Relaxed structures from a DFT study of CH2CHCHC adsorbed on N/Ti-terminated TiN(100)

They can include metastable forms and reference structures, such as a clean host or a free molecule. Learned potentials proposed many of the starting structures, and made any amorphous part.

A slab (C4H4N48Ti48), relaxed in rev-vdW-DF2 with the first 48 atoms held:
104
Lattice="10.7848 0 0 -4.148 9.9552 0 0 0 25" pbc="T T F"
N 0.01 0 6
Ti 2.084 0.415 6
N 4.158 0.83 6
Ti 6.232 1.244 6
N 8.306 1.659 6
Ti -0.405 2.074 6
N 1.669 2.489 6
Ti 3.743 2.904 6
N 5.817 3.318 6
Ti 7.891 3.733 6
N -0.82 4.148 6
Ti 1.254 4.563 6
N 3.328 4.978 6
Ti 5.402 5.392 6
N 7.476 5.807 6
Ti -1.234 6.222 6
N 0.84 6.637 6
Ti 2.914 7.052 6
N 4.988 7.466 6
Ti 7.062 7.881 6
N -1.649 8.296 6
Ti 0.425 8.711 6
N 2.499 9.126 6
Ti 4.573 9.54 6
Ti 0.01 0 8.115
N 2.084 0.415 8.115
Ti 4.158 0.83 8.115
N 6.232 1.244 8.115
Ti 8.306 1.659 8.115
N -0.405 2.074 8.115
Ti 1.669 2.489 8.115
N 3.743 2.904 8.115
Ti 5.817 3.318 8.115
N 7.891 3.733 8.115
Ti -0.82 4.148 8.115
N 1.254 4.563 8.115
Ti 3.328 4.978 8.115
N 5.402 5.392 8.115
Ti 7.476 5.807 8.115
N -1.234 6.222 8.115
Ti 0.84 6.637 8.115
N 2.914 7.052 8.115
Ti 4.988 7.466 8.115
N 7.062 7.881 8.115
Ti -1.649 8.296 8.115
N 0.425 8.711 8.115
Ti 2.499 9.126 8.115
N 4.573 9.54 8.115
Ti 2.067 0.385 10.236
N 4.154 0.827 10.241
Ti 6.237 1.248 10.212
N 8.305 1.658 10.234
Ti -0.406 2.046 10.225
N 1.67 2.487 10.237
Ti 3.743 2.907 10.21
N 5.817 3.315 10.238
Ti 7.893 3.727 10.198
N -0.816 4.147 10.237
Ti 1.257 4.57 10.206
N 3.329 4.976 10.234
Ti 5.413 5.393 10.228
Ti -1.259 6.245 10.234
N 0.836 6.635 10.238
Ti 2.92 7.053 10.216
N 4.991 7.469 10.246
Ti 0.398 8.695 10.225
N 2.492 9.127 10.239
Ti 4.597 9.545 10.233
N 7.476 5.809 10.264
Ti 7.072 7.892 10.258
N -1.652 8.3 10.255
N -4.138 9.948 10.255
Ti 4.157 0.841 12.227
Ti 8.285 1.663 12.225
Ti 1.683 2.5 12.226
Ti 5.8 3.305 12.231
Ti -0.795 4.138 12.221
Ti 3.322 4.958 12.226
Ti 0.852 6.627 12.229
Ti 4.882 7.448 12.233
Ti 2.476 9.14 12.226
Ti -0.003 0.115 12.321
N 2.1 0.443 12.343
Ti 7.497 5.707 12.327
N -1.179 6.185 12.32
Ti -1.586 8.298 12.338
N 6.226 1.244 12.38
N -0.411 2.105 12.383
N 3.743 2.902 12.384
N 7.888 3.724 12.388
N 1.261 4.558 12.375
N 5.387 5.384 12.375
N 2.903 7.048 12.396
N 0.433 8.716 12.389
N 4.545 9.545 12.368
N 6.995 7.938 12.5
C 7.552 7.314 13.622
C -2.554 8.054 14.615
H 5.785 9.436 14.563
C 0.046 0.058 14.808
C -2.906 9.37 15.041
H -0.124 1.055 15.216
H -1.833 7.506 15.232
H -2.134 9.912 15.603

A slab (C4H4N48Ti48), relaxed in rev-vdW-DF2 with the first 48 atoms held:
104
Lattice="10.7848 0 0 -4.148 9.9552 0 0 0 25" pbc="T T F"
N 0.01 0 6
Ti 2.084 0.415 6
N 4.158 0.83 6
Ti 6.232 1.244 6
N 8.306 1.659 6
Ti -0.405 2.074 6
N 1.669 2.489 6
Ti 3.743 2.904 6
N 5.817 3.318 6
Ti 7.891 3.733 6
N -0.82 4.148 6
Ti 1.254 4.563 6
N 3.328 4.978 6
Ti 5.402 5.392 6
N 7.476 5.807 6
Ti -1.234 6.222 6
N 0.84 6.637 6
Ti 2.914 7.052 6
N 4.988 7.466 6
Ti 7.062 7.881 6
N -1.649 8.296 6
Ti 0.425 8.711 6
N 2.499 9.126 6
Ti 4.573 9.54 6
Ti 0.01 0 8.115
N 2.084 0.415 8.115
Ti 4.158 0.83 8.115
N 6.232 1.244 8.115
Ti 8.306 1.659 8.115
N -0.405 2.074 8.115
Ti 1.669 2.489 8.115
N 3.743 2.904 8.115
Ti 5.817 3.318 8.115
N 7.891 3.733 8.115
Ti -0.82 4.148 8.115
N 1.254 4.563 8.115
Ti 3.328 4.978 8.115
N 5.402 5.392 8.115
Ti 7.476 5.807 8.115
N -1.234 6.222 8.115
Ti 0.84 6.637 8.115
N 2.914 7.052 8.115
Ti 4.988 7.466 8.115
N 7.062 7.881 8.115
Ti -1.649 8.296 8.115
N 0.425 8.711 8.115
Ti 2.499 9.126 8.115
N 4.573 9.54 8.115
Ti 2.088 0.411 10.2
N 4.161 0.831 10.239
Ti 6.235 1.248 10.208
N 8.306 1.659 10.235
Ti -0.395 2.078 10.23
Ti 3.721 2.918 10.23
N 5.816 3.317 10.24
Ti 7.9 3.736 10.218
N -0.817 4.15 10.246
Ti 1.263 4.56 10.237
Ti 5.388 5.385 10.222
N 7.471 5.809 10.238
Ti -1.227 6.22 10.226
N 0.839 6.634 10.238
Ti 2.913 7.032 10.233
N 4.987 7.466 10.242
Ti 7.06 7.884 10.214
N -1.653 8.295 10.236
Ti 0.423 8.702 10.222
N 2.499 9.125 10.236
Ti 4.57 9.542 10.209
N -4.139 9.953 10.241
N 1.667 2.488 10.263
N 3.328 4.978 10.254
Ti 4.181 0.825 12.229
Ti 8.303 1.644 12.228
Ti 5.833 3.306 12.233
Ti -0.921 4.138 12.236
Ti 7.456 5.82 12.23
Ti 0.81 6.744 12.225
Ti 4.985 7.48 12.233
Ti -1.668 8.3 12.228
Ti 2.509 9.135 12.227
Ti 6.629 9.942 12.233
Ti 1.676 2.385 12.322
N 3.79 2.878 12.316
Ti 3.426 4.991 12.305
N 2.078 0.408 12.393
N 6.237 1.24 12.375
N -0.418 2.07 12.382
N 7.884 3.731 12.393
N 5.414 5.397 12.398
N -1.243 6.229 12.384
N 2.907 7.066 12.384
N 7.056 7.883 12.381
N 0.421 8.728 12.396
N 4.571 9.539 12.383
N 1.209 4.633 12.498
C 1.747 4.018 13.626
C 2.421 4.712 14.624
H 2.3 5.803 14.705
H 2.846 2.008 15.25
C 3.189 4.07 15.678
C 3.348 2.746 15.879
H 3.698 4.758 16.362
H 3.966 2.372 16.696

A slab (C4H4N48Ti48), relaxed in rev-vdW-DF2 with the first 48 atoms held:
104
Lattice="10.7848 0 0 -4.148 9.9552 0 0 0 25" pbc="T T F"
N 0.01 0 6
Ti 2.084 0.415 6
N 4.158 0.83 6
Ti 6.232 1.244 6
N 8.306 1.659 6
Ti -0.405 2.074 6
N 1.669 2.489 6
Ti 3.743 2.904 6
N 5.817 3.318 6
Ti 7.891 3.733 6
N -0.82 4.148 6
Ti 1.254 4.563 6
N 3.328 4.978 6
Ti 5.402 5.392 6
N 7.476 5.807 6
Ti -1.234 6.222 6
N 0.84 6.637 6
Ti 2.914 7.052 6
N 4.988 7.466 6
Ti 7.062 7.881 6
N -1.649 8.296 6
Ti 0.425 8.711 6
N 2.499 9.126 6
Ti 4.573 9.54 6
Ti 0.01 0 8.115
N 2.084 0.415 8.115
Ti 4.158 0.83 8.115
N 6.232 1.244 8.115
Ti 8.306 1.659 8.115
N -0.405 2.074 8.115
Ti 1.669 2.489 8.115
N 3.743 2.904 8.115
Ti 5.817 3.318 8.115
N 7.891 3.733 8.115
Ti -0.82 4.148 8.115
N 1.254 4.563 8.115
Ti 3.328 4.978 8.115
N 5.402 5.392 8.115
Ti 7.476 5.807 8.115
N -1.234 6.222 8.115
Ti 0.84 6.637 8.115
N 2.914 7.052 8.115
Ti 4.988 7.466 8.115
N 7.062 7.881 8.115
Ti -1.649 8.296 8.115
N 0.425 8.711 8.115
Ti 2.499 9.126 8.115
N 4.573 9.54 8.115
N 0.014 0 10.236
Ti 2.086 0.413 10.214
N 4.159 0.83 10.242
Ti 6.232 1.264 10.235
N 8.307 1.662 10.237
Ti -0.411 2.077 10.226
N 1.674 2.487 10.238
Ti 3.756 2.909 10.221
Ti 7.884 3.738 10.238
N -0.822 4.146 10.245
Ti 1.245 4.56 10.218
N 3.329 4.979 10.24
Ti 5.424 5.379 10.229
Ti -1.246 6.218 10.231
N 0.839 6.638 10.236
Ti 2.911 7.049 10.208
N 4.985 7.465 10.239
Ti 7.059 7.883 10.2
N -1.648 8.298 10.241
Ti 0.427 8.71 10.21
N 2.499 9.126 10.236
Ti 4.574 9.549 10.22
N 5.817 3.318 10.255
N 7.477 5.808 10.266
Ti 4.162 0.817 12.234
Ti 8.337 1.55 12.222
Ti 1.689 2.475 12.231
Ti -0.718 4.16 12.236
Ti 3.31 4.99 12.23
Ti 0.843 6.653 12.228
Ti 4.966 7.474 12.227
Ti -1.633 8.308 12.233
Ti 2.488 9.116 12.228
Ti -4.118 9.951 12.228
Ti 5.719 3.312 12.303
N 5.357 5.419 12.322
Ti 7.464 5.906 12.327
N 2.09 0.413 12.382
N 6.24 1.232 12.383
N -0.396 2.067 12.385
N 3.734 2.9 12.396
N 1.262 4.566 12.393
N -1.222 6.225 12.383
N 2.908 7.056 12.376
N 7.067 7.887 12.394
N 0.426 8.713 12.383
N 4.578 9.522 12.396
N 7.938 3.666 12.478
C 7.424 4.258 13.632
C 6.805 3.537 14.643
H 6.931 2.444 14.71
C 6.098 4.178 15.729
H 6.033 5.271 15.669
C 5.527 3.537 16.768
H 5.575 2.45 16.86
H 4.999 4.079 17.551

A slab (C4H4N48Ti48), relaxed in rev-vdW-DF2 with the first 48 atoms held:
104
Lattice="10.7848 0 0 -4.148 9.9552 0 0 0 25" pbc="T T F"
N 0.01 0 6
Ti 2.084 0.415 6
N 4.158 0.83 6
Ti 6.232 1.244 6
N 8.306 1.659 6
Ti -0.405 2.074 6
N 1.669 2.489 6
Ti 3.743 2.904 6
N 5.817 3.318 6
Ti 7.891 3.733 6
N -0.82 4.148 6
Ti 1.254 4.563 6
N 3.328 4.978 6
Ti 5.402 5.392 6
N 7.476 5.807 6
Ti -1.234 6.222 6
N 0.84 6.637 6
Ti 2.914 7.052 6
N 4.988 7.466 6
Ti 7.062 7.881 6
N -1.649 8.296 6
Ti 0.425 8.711 6
N 2.499 9.126 6
Ti 4.573 9.54 6
Ti 0.01 0 8.115
N 2.084 0.415 8.115
Ti 4.158 0.83 8.115
N 6.232 1.244 8.115
Ti 8.306 1.659 8.115
N -0.405 2.074 8.115
Ti 1.669 2.489 8.115
N 3.743 2.904 8.115
Ti 5.817 3.318 8.115
N 7.891 3.733 8.115
Ti -0.82 4.148 8.115
N 1.254 4.563 8.115
Ti 3.328 4.978 8.115
N 5.402 5.392 8.115
Ti 7.476 5.807 8.115
N -1.234 6.222 8.115
Ti 0.84 6.637 8.115
N 2.914 7.052 8.115
Ti 4.988 7.466 8.115
N 7.062 7.881 8.115
Ti -1.649 8.296 8.115
N 0.425 8.711 8.115
Ti 2.499 9.126 8.115
N 4.573 9.54 8.115
N 0.008 -0.001 10.241
Ti 2.082 0.429 10.233
N 4.16 0.829 10.244
Ti 6.228 1.256 10.235
N 8.307 1.657 10.238
Ti -0.409 2.075 10.2
Ti 3.738 2.907 10.244
N 5.812 3.316 10.233
Ti 7.878 3.728 10.225
N -0.821 4.151 10.239
Ti 1.275 4.549 10.23
Ti 5.388 5.381 10.232
N 7.475 5.808 10.237
Ti -1.234 6.225 10.208
N 0.839 6.633 10.239
Ti 2.913 7.034 10.223
N 4.987 7.465 10.241
Ti 7.063 7.881 10.21
N -1.651 8.297 10.236
Ti 0.425 8.716 10.216
N 2.503 9.122 10.238
Ti 4.575 9.542 10.214
N 1.669 2.489 10.267
N 3.329 4.975 10.258
Ti 4.182 0.721 12.232
Ti 8.316 1.643 12.23
Ti 5.924 3.348 12.238
Ti -0.842 4.165 12.227
Ti 7.478 5.824 12.231
Ti 0.824 6.644 12.229
Ti 5 7.468 12.232
Ti -1.664 8.282 12.227
Ti 2.522 9.109 12.23
Ti -4.139 9.94 12.234
Ti 1.575 2.489 12.333
N 1.21 4.595 12.329
Ti 3.308 5.052 12.306
N 2.087 0.401 12.38
N 6.243 1.23 12.383
N -0.407 2.071 12.394
N 3.821 2.865 12.443
N 7.912 3.739 12.399
N 5.411 5.401 12.352
N -1.242 6.227 12.376
N 2.916 7.055 12.4
N 7.06 7.882 12.384
N 0.426 8.698 12.394
N 4.577 9.537 12.382
C 3.109 3.096 13.629
H 5.726 3.005 14.407
C 3.699 3.744 14.706
C 5.13 3.775 14.943
H 3.051 4.079 15.522
C 5.804 4.502 15.858
H 6.878 4.377 15.999
H 5.294 5.226 16.496
